Relaxed structures: Pm-3m Mg3NF3(100) on P4/nmm LaOF(100)

4 cells of Mg3NF3(100) on 3 of LaOF(100), with [011] along [001]; the film is strained by +3.0% and −2.0% in the plane and +0.0% along its normal. The learned potential PET-MAD placed the film on the substrate, for up to three pairs of terminations. DFT then relaxed up to 6 Å on each side of the interface, with the rest of the substrate held and the rest of the film rigid, and the same atoms of each slab alone.

The interface (87 F, 27 La, 60 Mg, 20 N and 27 O atoms), relaxed in r2SCAN+rVV10:
221
Lattice="0 5.7971 0 -12.1761 0 0 0 0 51.2" pbc="T T F"
O -12.172 0.122 6.77
O -8.114 0.122 6.77
O -4.055 0.122 6.77
F -12.17 2.889 6.842
F -8.111 2.889 6.842
F -4.052 2.889 6.842
La -10.148 1.296 6.859
La -6.089 1.296 6.859
La -2.03 1.296 6.859
La -8.118 4.572 8.699
La -4.059 4.572 8.699
La -0.001 4.572 8.699
O -10.148 0.053 8.768
O -6.09 0.053 8.768
O -2.031 0.053 8.768
F -10.146 2.913 8.79
F -6.088 2.913 8.79
F -2.029 2.913 8.79
F -8.117 2.899 10.822
F -4.058 2.899 10.822
F 0 2.899 10.822
O -8.118 5.788 10.816
O -4.059 5.788 10.816
O 0 5.788 10.816
La -10.148 1.248 10.855
La -6.09 1.248 10.855
La -2.031 1.248 10.855
O -10.147 0 12.858
O -6.088 0 12.858
O -2.029 0 12.858
F -10.147 2.899 12.858
F -6.088 2.899 12.858
F -2.029 2.899 12.858
La -8.117 4.543 12.858
La -4.059 4.543 12.858
La 0 4.543 12.858
O -8.117 0 14.887
O -4.059 0 14.887
O 0 0 14.887
La -10.147 1.254 14.887
La -6.088 1.254 14.887
La -2.029 1.254 14.887
F -8.117 2.899 14.887
F -4.059 2.899 14.887
F 0 2.899 14.887
O -10.147 0 16.917
O -6.088 0 16.917
O -2.029 0 16.917
F -10.147 2.899 16.917
F -6.088 2.899 16.917
F -2.029 2.899 16.917
La -8.117 4.543 16.917
La -4.059 4.543 16.917
La 0 4.543 16.917
O 0 0.023 18.944
La -10.126 1.265 18.91
La -2.051 1.265 18.91
F 0 2.905 18.914
La -6.089 1.25 18.966
F -8.147 2.901 18.965
F -4.029 2.902 18.965
O -8.074 5.784 18.967
O -4.102 5.784 18.967
O -10.087 0.031 20.921
O -2.089 0.03 20.921
F -6.087 2.875 20.896
F -10.218 2.965 20.947
F -1.958 2.964 20.947
La 0 4.644 20.994
La -8.132 4.521 21.077
La -4.045 4.521 21.074
O -6.088 5.766 21.145
O 0 0.291 22.754
La -10.158 1.382 22.822
La -2.017 1.381 22.822
F -7.976 2.731 22.762
F -4.198 2.732 22.763
La -6.085 1.099 23.073
O -8.316 5.783 23.217
O -3.864 5.784 23.218
F -0.001 3.034 23.319
F -10.338 1.38 25.229
F -1.841 1.377 25.229
Mg -0.002 3.373 25.238
F -10.494 4.375 25.278
F -1.685 4.377 25.277
Mg -8.85 5.643 25.273
Mg -3.33 5.643 25.273
F -7.401 1.478 25.369
F -4.78 1.478 25.37
F -7.471 4.292 25.494
F -4.712 4.294 25.492
Mg -6.091 2.976 25.635
F -0.002 0.011 27.289
Mg -10.632 1.444 27.262
Mg -1.549 1.444 27.261
N -0.002 2.922 27.287
F -9.122 2.89 27.448
Mg -10.607 4.358 27.399
Mg -1.574 4.358 27.399
N -9.095 5.792 27.432
N -3.086 5.792 27.433
Mg -7.606 1.438 27.511
Mg -4.574 1.438 27.511
F -3.058 2.89 27.451
N -6.09 2.887 27.604
Mg -7.606 4.345 27.568
Mg -4.575 4.345 27.568
F -6.09 5.791 27.565
Mg -9.18 0.025 29.541
Mg -3.001 0.024 29.541
F -10.683 1.453 29.497
F -1.5 1.456 29.497
Mg -0.002 2.875 29.489
F -10.68 4.345 29.502
F -1.502 4.342 29.501
F -7.639 1.445 29.585
F -4.541 1.444 29.585
Mg -6.09 2.88 29.611
F -7.638 4.348 29.595
F -4.543 4.348 29.595
N -9.134 0 31.645
F -6.09 0 31.645
N -3.046 0 31.645
F -0.002 0 31.645
Mg -10.656 1.449 31.645
Mg -7.612 1.449 31.645
Mg -4.568 1.449 31.645
Mg -1.524 1.449 31.645
F -9.134 2.898 31.645
N -6.09 2.898 31.645
F -3.046 2.898 31.645
N -0.002 2.898 31.645
Mg -10.656 4.347 31.645
Mg -7.612 4.347 31.645
Mg -4.568 4.347 31.645
Mg -1.524 4.347 31.645
Mg -9.134 0 33.735
Mg -3.046 0 33.735
F -10.656 1.449 33.735
F -7.612 1.449 33.735
F -4.568 1.449 33.735
F -1.524 1.449 33.735
Mg -6.09 2.898 33.735
Mg -0.002 2.898 33.735
F -10.656 4.347 33.735
F -7.612 4.347 33.735
F -4.568 4.347 33.735
F -1.524 4.347 33.735
N -9.134 0 35.825
F -6.09 0 35.825
N -3.046 0 35.825
F -0.002 0 35.825
Mg -10.656 1.449 35.825
Mg -7.612 1.449 35.825
Mg -4.568 1.449 35.825
Mg -1.524 1.449 35.825
F -9.134 2.898 35.825
N -6.09 2.898 35.825
F -3.046 2.898 35.825
N -0.002 2.898 35.825
Mg -10.656 4.347 35.825
Mg -7.612 4.347 35.825
Mg -4.568 4.347 35.825
Mg -1.524 4.347 35.825
Mg -9.134 0 37.915
Mg -3.046 0 37.915
F -10.656 1.449 37.915
F -7.612 1.449 37.915
F -4.568 1.449 37.915
F -1.524 1.449 37.915
Mg -6.09 2.898 37.915
Mg -0.002 2.898 37.915
F -10.656 4.347 37.915
F -7.612 4.347 37.915
F -4.568 4.347 37.915
F -1.524 4.347 37.915
F -6.091 0 40
F -0.003 0 40
Mg -10.657 1.448 40.01
Mg -7.614 1.449 40.011
Mg -4.569 1.448 40.01
Mg -1.526 1.449 40.011
F -9.135 2.898 40
N -6.09 2.897 40.004
F -3.047 2.898 40
N -0.002 2.897 40.004
Mg -10.658 4.347 40.011
Mg -7.613 4.347 40.01
Mg -4.57 4.347 40.011
Mg -1.525 4.347 40.01
N -9.134 5.796 40.004
N -3.046 5.796 40.004
F -10.66 1.445 42.1
F -7.614 1.447 42.1
F -4.572 1.445 42.1
F -1.526 1.447 42.1
Mg -6.094 2.897 42.106
Mg -0.006 2.897 42.106
F -10.658 4.345 42.1
F -7.616 4.343 42.1
F -4.57 4.345 42.1
F -1.528 4.343 42.1
Mg -9.138 5.795 42.106
Mg -3.05 5.795 42.106
Mg -10.662 1.447 44.228
Mg -7.617 1.447 44.229
Mg -4.574 1.447 44.228
Mg -1.529 1.447 44.229
N -6.095 2.896 44.194
N -0.007 2.896 44.194
Mg -10.661 4.346 44.229
Mg -7.618 4.345 44.228
Mg -4.573 4.346 44.229
Mg -1.53 4.345 44.228
N -9.139 5.795 44.194
N -3.051 5.795 44.194
F -9.138 2.894 44.431
F -3.05 2.894 44.431
F -6.094 5.793 44.431
F -0.006 5.793 44.431

The strained slab of Pm-3m Mg3NF3(100) alone (60 F, 60 Mg and 20 N atoms), relaxed in r2SCAN+rVV10:
140
Lattice="0 5.7971 0 -12.1761 0 0 0 0 33.6" pbc="T T F"
F -10.657 1.444 7.243
F -7.613 1.444 7.243
F -4.569 1.444 7.243
F -1.525 1.444 7.243
F -10.657 4.343 7.243
F -7.613 4.342 7.243
F -4.569 4.343 7.243
F -1.525 4.342 7.243
Mg -6.091 2.893 7.34
Mg -0.003 2.893 7.341
Mg -9.135 5.792 7.341
Mg -3.047 5.792 7.341
Mg -10.657 1.444 9.354
Mg -7.613 1.444 9.354
Mg -4.569 1.444 9.354
Mg -1.525 1.444 9.354
F -9.135 2.893 9.379
N -6.091 2.893 9.374
F -3.047 2.893 9.379
N -0.003 2.893 9.374
Mg -10.657 4.343 9.355
Mg -7.613 4.343 9.355
Mg -4.569 4.343 9.355
Mg -1.525 4.343 9.355
N -9.135 5.792 9.374
F -6.091 5.792 9.38
N -3.047 5.792 9.374
F -0.003 5.792 9.38
F -10.656 1.444 11.456
F -7.612 1.444 11.456
F -4.568 1.444 11.456
F -1.524 1.444 11.456
Mg -6.09 2.894 11.463
Mg -0.002 2.894 11.463
F -10.656 4.343 11.456
F -7.612 4.343 11.456
F -4.568 4.343 11.456
F -1.524 4.343 11.456
Mg -9.134 5.792 11.463
Mg -3.046 5.792 11.463
Mg -10.655 1.445 13.553
Mg -7.611 1.445 13.553
Mg -4.567 1.445 13.553
Mg -1.523 1.445 13.553
F -9.133 2.894 13.553
N -6.089 2.894 13.553
F -3.045 2.894 13.553
N -0.001 2.894 13.553
Mg -10.655 4.343 13.553
Mg -7.611 4.343 13.553
Mg -4.567 4.343 13.553
Mg -1.523 4.343 13.553
N -9.133 5.793 13.553
F -6.089 5.793 13.553
N -3.045 5.793 13.553
F -0.001 5.793 13.553
F -10.655 1.445 15.643
F -7.611 1.445 15.643
F -4.567 1.445 15.643
F -1.523 1.445 15.643
Mg -6.089 2.894 15.643
Mg -0.001 2.894 15.643
F -10.655 4.343 15.643
F -7.611 4.343 15.643
F -4.567 4.343 15.643
F -1.523 4.343 15.643
Mg -9.133 5.793 15.643
Mg -3.045 5.793 15.643
Mg -10.655 1.445 17.732
Mg -7.611 1.445 17.732
Mg -4.567 1.445 17.732
Mg -1.523 1.445 17.732
F -9.133 2.894 17.732
N -6.089 2.894 17.732
F -3.045 2.894 17.732
N -0.001 2.894 17.732
Mg -10.655 4.343 17.732
Mg -7.611 4.343 17.732
Mg -4.567 4.343 17.732
Mg -1.523 4.343 17.732
N -9.133 5.793 17.732
F -6.089 5.793 17.732
N -3.045 5.793 17.732
F -0.001 5.793 17.732
F -10.655 1.445 19.822
F -7.611 1.445 19.822
F -4.567 1.445 19.822
F -1.523 1.445 19.822
Mg -6.089 2.894 19.822
Mg -0.001 2.894 19.822
F -10.655 4.343 19.822
F -7.611 4.343 19.822
F -4.567 4.343 19.822
F -1.523 4.343 19.822
Mg -9.133 5.793 19.822
Mg -3.045 5.793 19.822
Mg -10.656 1.444 21.918
Mg -7.612 1.445 21.918
Mg -4.568 1.444 21.918
Mg -1.524 1.445 21.918
F -9.134 2.894 21.907
N -6.089 2.893 21.911
F -3.046 2.894 21.907
N -0.001 2.893 21.911
Mg -10.656 4.343 21.918
Mg -7.612 4.343 21.918
Mg -4.568 4.343 21.918
Mg -1.524 4.343 21.918
N -9.133 5.792 21.911
F -6.09 5.793 21.907
N -3.045 5.792 21.911
F -0.002 5.793 21.907
F -10.659 1.441 24.008
F -7.612 1.443 24.007
F -4.571 1.441 24.008
F -1.524 1.443 24.007
Mg -6.093 2.893 24.013
Mg -0.004 2.893 24.013
F -10.656 4.342 24.007
F -7.615 4.339 24.008
F -4.568 4.342 24.007
F -1.527 4.339 24.008
Mg -9.136 5.792 24.013
Mg -3.048 5.792 24.013
Mg -10.661 1.443 26.135
Mg -7.616 1.443 26.137
Mg -4.573 1.443 26.135
Mg -1.528 1.443 26.137
N -6.094 2.892 26.101
N -0.006 2.892 26.101
Mg -10.66 4.342 26.137
Mg -7.617 4.341 26.135
Mg -4.572 4.342 26.137
Mg -1.529 4.341 26.135
N -9.138 5.791 26.101
N -3.05 5.791 26.101
F -9.136 2.89 26.338
F -3.048 2.89 26.338
F -6.093 5.789 26.338
F -0.004 5.789 26.338

The interface (87 F, 27 La, 60 Mg, 20 N and 27 O atoms), relaxed in r2SCAN+rVV10:
221
Lattice="0 5.7971 0 -12.1761 0 0 0 0 51.2" pbc="T T F"
O -12.172 0.122 6.728
O -8.114 0.122 6.728
O -4.055 0.122 6.728
La -10.148 1.296 6.817
La -6.089 1.296 6.817
La -2.03 1.296 6.817
F -12.17 2.889 6.8
F -8.111 2.889 6.8
F -4.052 2.889 6.8
O -10.148 0.053 8.725
O -6.09 0.053 8.725
O -2.031 0.053 8.725
F -10.146 2.913 8.747
F -6.088 2.913 8.747
F -2.029 2.913 8.747
La -8.118 4.572 8.656
La -4.059 4.572 8.656
La -0.001 4.572 8.656
La -10.148 1.248 10.813
La -6.09 1.248 10.813
La -2.031 1.248 10.813
F -8.117 2.899 10.78
F -4.058 2.899 10.78
F 0 2.899 10.78
O -8.118 5.788 10.774
O -4.059 5.788 10.774
O 0 5.788 10.774
O -10.147 0 12.816
O -6.088 0 12.816
O -2.029 0 12.816
F -10.147 2.899 12.816
F -6.088 2.899 12.816
F -2.029 2.899 12.816
La -8.117 4.543 12.816
La -4.059 4.543 12.816
La 0 4.543 12.816
O -8.117 0 14.845
O -4.059 0 14.845
O 0 0 14.845
La -10.147 1.254 14.845
La -6.088 1.254 14.845
La -2.029 1.254 14.845
F -8.117 2.899 14.845
F -4.059 2.899 14.845
F 0 2.899 14.845
O -10.147 0 16.874
O -6.088 0 16.874
O -2.029 0 16.874
F -10.147 2.899 16.874
F -6.088 2.899 16.874
F -2.029 2.899 16.874
La -8.117 4.543 16.874
La -4.059 4.543 16.874
La 0 4.543 16.874
O -8.118 0 18.913
O -4.058 0 18.915
O -0.001 0.017 18.898
La -10.131 1.265 18.877
La -6.088 1.26 18.878
La -2.047 1.265 18.879
F -8.12 2.906 18.91
F -4.056 2.906 18.911
F -0.002 2.903 18.915
O -10.117 0.037 20.934
O -6.089 0.03 20.918
O -2.06 0.038 20.939
F -10.083 2.919 20.943
F -6.088 2.987 20.869
F -2.096 2.918 20.95
La -8.101 4.603 21.043
La -4.078 4.605 21.047
La -0.001 4.567 20.961
O 0.001 0.114 22.827
La -10.214 1.318 22.825
La -1.96 1.316 22.832
La -6.092 1.446 22.815
F 0.001 2.892 22.77
O -8.101 0.16 23.029
O -4.08 0.163 23.031
F -8.052 2.965 23.119
F -4.138 2.968 23.129
Mg -7.752 5.691 25.047
Mg -4.439 5.694 25.049
F -6.098 4.283 25.062
F -9.255 1.447 25.329
N -6.096 1.395 25.314
F -2.94 1.448 25.334
Mg -7.691 2.901 25.406
Mg -4.504 2.904 25.401
N -0.012 1.448 25.702
N -9.22 4.335 25.655
N -2.977 4.337 25.659
Mg -10.709 2.927 25.804
Mg -1.491 2.927 25.809
F -0.011 4.339 25.787
Mg -10.716 5.748 25.81
Mg -1.483 5.748 25.818
Mg -6.098 1.35 27.565
F -7.581 2.845 27.579
F -4.616 2.845 27.582
Mg -9.002 4.363 27.718
Mg -3.198 4.362 27.72
F -7.588 5.788 27.727
F -4.608 5.788 27.729
F -10.659 0.014 27.79
F -1.538 0.015 27.793
Mg -0.01 1.448 27.822
F -10.656 2.864 27.789
F -1.541 2.863 27.791
F -9.139 1.431 29.829
N -6.099 1.437 29.799
F -3.058 1.431 29.83
Mg -10.647 2.885 29.845
Mg -7.6 2.869 29.801
Mg -4.598 2.869 29.801
Mg -1.55 2.885 29.846
N -9.118 4.326 29.815
F -6.099 4.325 29.808
N -3.08 4.326 29.816
F -0.011 4.332 29.83
Mg -10.651 5.776 29.847
Mg -7.601 5.789 29.809
Mg -4.597 5.789 29.81
Mg -1.547 5.776 29.847
N -0.01 1.434 29.86
Mg -6.099 1.432 31.921
Mg -0.011 1.432 31.921
F -10.665 2.882 31.921
F -7.621 2.882 31.921
F -4.577 2.882 31.921
F -1.533 2.882 31.921
Mg -9.143 4.331 31.921
Mg -3.055 4.331 31.921
F -10.665 5.78 31.921
F -7.621 5.78 31.921
F -4.577 5.78 31.921
F -1.533 5.78 31.921
F -9.143 1.432 34.01
N -6.099 1.432 34.01
F -3.055 1.432 34.01
N -0.011 1.432 34.01
Mg -10.665 2.882 34.01
Mg -7.621 2.882 34.01
Mg -4.577 2.882 34.01
Mg -1.533 2.882 34.01
N -9.143 4.331 34.01
F -6.099 4.331 34.01
N -3.055 4.331 34.01
F -0.011 4.331 34.01
Mg -10.665 5.78 34.01
Mg -7.621 5.78 34.01
Mg -4.577 5.78 34.01
Mg -1.533 5.78 34.01
Mg -6.099 1.432 36.1
Mg -0.011 1.432 36.1
F -10.665 2.882 36.1
F -7.621 2.882 36.1
F -4.577 2.882 36.1
F -1.533 2.882 36.1
Mg -9.143 4.331 36.1
Mg -3.055 4.331 36.1
F -10.665 5.78 36.1
F -7.621 5.78 36.1
F -4.577 5.78 36.1
F -1.533 5.78 36.1
F -9.143 1.432 38.19
N -6.099 1.432 38.19
F -3.055 1.432 38.19
N -0.011 1.432 38.19
Mg -10.665 2.882 38.19
Mg -7.621 2.882 38.19
Mg -4.577 2.882 38.19
Mg -1.533 2.882 38.19
N -9.143 4.331 38.19
F -6.099 4.331 38.19
N -3.055 4.331 38.19
F -0.011 4.331 38.19
Mg -10.665 5.78 38.19
Mg -7.621 5.78 38.19
Mg -4.577 5.78 38.19
Mg -1.533 5.78 38.19
Mg -6.101 1.431 40.28
Mg -0.013 1.431 40.28
F -10.667 2.881 40.28
F -7.625 2.879 40.279
F -4.579 2.881 40.28
F -1.537 2.879 40.279
Mg -9.145 4.33 40.28
Mg -3.057 4.33 40.28
F -10.669 5.778 40.279
F -7.623 5.78 40.28
F -4.581 5.778 40.279
F -1.535 5.78 40.28
F -9.146 1.431 42.352
N -6.102 1.43 42.364
F -3.058 1.431 42.352
N -0.014 1.43 42.364
Mg -10.669 2.881 42.391
Mg -7.626 2.879 42.391
Mg -4.581 2.881 42.391
Mg -1.538 2.879 42.391
N -9.146 4.329 42.364
F -6.102 4.329 42.352
N -3.058 4.329 42.364
F -0.013 4.329 42.352
Mg -10.67 5.777 42.391
Mg -7.625 5.78 42.391
Mg -4.582 5.777 42.391
Mg -1.537 5.78 42.391
Mg -6.102 1.43 44.411
Mg -0.013 1.43 44.411
Mg -9.146 4.329 44.411
Mg -3.058 4.329 44.411
F -10.671 2.881 44.48
F -7.626 2.88 44.48
F -4.582 2.881 44.48
F -1.538 2.88 44.48
F -10.67 5.778 44.48
F -7.626 5.78 44.48
F -4.582 5.778 44.48
F -1.538 5.78 44.48

The strained slab of Pm-3m Mg3NF3(100) alone (60 F, 60 Mg and 20 N atoms), relaxed in r2SCAN+rVV10:
140
Lattice="0 5.7971 0 -12.1761 0 0 0 0 33.6" pbc="T T F"
F -9.146 1.439 7.285
F -3.058 1.439 7.285
F -6.102 4.337 7.285
F -0.014 4.337 7.285
N -6.102 1.439 7.499
N -0.014 1.439 7.499
Mg -10.668 2.888 7.475
Mg -7.624 2.888 7.475
Mg -4.58 2.888 7.475
Mg -1.536 2.888 7.475
N -9.146 4.337 7.499
N -3.058 4.337 7.499
Mg -10.668 5.787 7.475
Mg -7.624 5.787 7.475
Mg -4.58 5.787 7.475
Mg -1.536 5.787 7.475
Mg -6.101 1.439 9.588
Mg -0.013 1.439 9.588
F -10.668 2.888 9.582
F -7.623 2.888 9.582
F -4.579 2.888 9.582
F -1.535 2.888 9.582
Mg -9.145 4.337 9.588
Mg -3.057 4.337 9.588
F -10.667 5.786 9.582
F -7.624 5.787 9.582
F -4.579 5.786 9.582
F -1.536 5.787 9.582
F -9.145 1.439 11.679
N -6.101 1.439 11.683
F -3.056 1.439 11.679
N -0.013 1.439 11.683
Mg -10.667 2.889 11.684
Mg -7.623 2.889 11.684
Mg -4.579 2.889 11.684
Mg -1.535 2.889 11.684
N -9.145 4.338 11.683
F -6.101 4.338 11.679
N -3.057 4.338 11.683
F -0.012 4.338 11.679
Mg -10.667 5.787 11.684
Mg -7.623 5.787 11.684
Mg -4.579 5.787 11.684
Mg -1.535 5.787 11.684
Mg -6.1 1.44 13.778
Mg -0.012 1.44 13.778
F -10.666 2.889 13.778
F -7.622 2.889 13.778
F -4.578 2.889 13.778
F -1.534 2.889 13.778
Mg -9.144 4.338 13.778
Mg -3.056 4.338 13.778
F -10.666 5.788 13.778
F -7.622 5.788 13.778
F -4.578 5.788 13.778
F -1.534 5.788 13.778
F -9.144 1.44 15.868
N -6.1 1.44 15.868
F -3.056 1.44 15.868
N -0.012 1.44 15.868
Mg -10.666 2.889 15.868
Mg -7.622 2.889 15.868
Mg -4.578 2.889 15.868
Mg -1.534 2.889 15.868
N -9.144 4.338 15.868
F -6.1 4.338 15.868
N -3.056 4.338 15.868
F -0.012 4.338 15.868
Mg -10.666 5.788 15.868
Mg -7.622 5.788 15.868
Mg -4.578 5.788 15.868
Mg -1.534 5.788 15.868
Mg -6.1 1.44 17.958
Mg -0.012 1.44 17.958
F -10.666 2.889 17.958
F -7.622 2.889 17.958
F -4.578 2.889 17.958
F -1.534 2.889 17.958
Mg -9.144 4.338 17.958
Mg -3.056 4.338 17.958
F -10.666 5.788 17.958
F -7.622 5.788 17.958
F -4.578 5.788 17.958
F -1.534 5.788 17.958
F -9.144 1.44 20.047
N -6.1 1.44 20.047
F -3.056 1.44 20.047
N -0.012 1.44 20.047
Mg -10.666 2.889 20.047
Mg -7.622 2.889 20.047
Mg -4.578 2.889 20.047
Mg -1.534 2.889 20.047
N -9.144 4.338 20.047
F -6.1 4.338 20.047
N -3.056 4.338 20.047
F -0.012 4.338 20.047
Mg -10.666 5.788 20.047
Mg -7.622 5.788 20.047
Mg -4.578 5.788 20.047
Mg -1.534 5.788 20.047
Mg -6.101 1.439 22.138
Mg -0.013 1.439 22.138
F -10.668 2.889 22.137
F -7.625 2.887 22.137
F -4.58 2.889 22.137
F -1.537 2.887 22.137
Mg -9.145 4.337 22.138
Mg -3.057 4.337 22.138
F -10.669 5.785 22.137
F -7.624 5.787 22.137
F -4.581 5.785 22.137
F -1.536 5.787 22.137
F -9.146 1.438 24.21
N -6.102 1.438 24.222
F -3.058 1.438 24.21
N -0.014 1.438 24.222
Mg -10.67 2.889 24.249
Mg -7.626 2.886 24.248
Mg -4.582 2.889 24.249
Mg -1.538 2.886 24.248
N -9.146 4.336 24.222
F -6.102 4.337 24.21
N -3.058 4.336 24.222
F -0.014 4.337 24.21
Mg -10.671 5.785 24.248
Mg -7.626 5.787 24.249
Mg -4.582 5.785 24.248
Mg -1.538 5.787 24.249
Mg -6.102 1.438 26.269
Mg -0.014 1.438 26.269
F -10.671 2.889 26.338
F -7.627 2.887 26.338
F -4.583 2.889 26.338
F -1.539 2.887 26.338
Mg -9.146 4.336 26.269
Mg -3.058 4.336 26.269
F -10.671 5.786 26.338
F -7.627 5.787 26.338
F -4.583 5.786 26.338
F -1.539 5.787 26.338
